Relaxed crystal structures

Cr3O8 (C2/m), relaxed in r2SCAN+U+rVV10:
{"group": "C2/m", "cell": {"a": 8.709, "b": 5.363, "c": 5.848, "beta": 89.1}, "sites": [["Cr", "2a", 0, 0, 0], ["Cr", "4i", 0.3539, 0, 0.259], ["O", "4i", 0.2157, 0, 0.0717], ["O", "4i", 0.2902, 0, 0.5103], ["O", "8j", 0.035, 0.2451, 0.7798]]}

TlCrO3 (Pnma), relaxed in r2SCAN+U+rVV10:
{"group": "Pnma", "cell": {"a": 5.414, "b": 7.645, "c": 5.31}, "sites": [["Tl", "4c", 0.0478, 0.25, 0.4856], ["Cr", "4a", 0, 0, 0], ["O", "4c", 0.4532, 0.25, 0.6064], ["O", "8d", 0.2012, 0.5567, 0.6987]]}

MnCr2O4 (Fd-3m), relaxed in r2SCAN+U+rVV10:
{"group": "Fd-3m", "origin": 2, "cell": {"a": 8.428}, "sites": [["Mn", "8a", 0.125, 0.125, 0.125], ["Cr", "16d", 0.5, 0.5, 0.5], ["O", "32e", 0.264, 0.264, 0.264]]}

AgCr3O8 (C2/m), relaxed in r2SCAN+U+rVV10:
{"group": "C2/m", "cell": {"a": 8.357, "b": 5.496, "c": 6.758, "beta": 91.41}, "sites": [["Ag", "2a", 0, 0, 0], ["Cr", "2c", 0, 0, 0.5], ["Cr", "4i", 0.357, 0, 0.2756], ["O", "4i", 0.228, 0, 0.454], ["O", "4i", 0.266, 0, 0.0646], ["O", "8j", 0.0292, 0.2481, 0.707]]}

MgCr2O4 (Fd-3m), relaxed in r2SCAN+U+rVV10:
{"group": "Fd-3m", "origin": 2, "cell": {"a": 8.326}, "sites": [["Mg", "8a", 0.125, 0.125, 0.125], ["Cr", "16d", 0.5, 0.5, 0.5], ["O", "32e", 0.2609, 0.2609, 0.2609]]}

Cr2WO6 (Pbcn), relaxed in r2SCAN+U+rVV10:
{"group": "Pbcn", "cell": {"a": 13.599, "b": 5.55, "c": 4.93}, "sites": [["W", "4c", 0, 0.1769, 0.25], ["Cr", "8d", 0.177, 0.3524, 0.7506], ["O", "8d", 0.0877, 0.3788, 0.4056], ["O", "8d", 0.0736, 0.1141, 0.9282], ["O", "8d", 0.2543, 0.112, 0.5806]]}
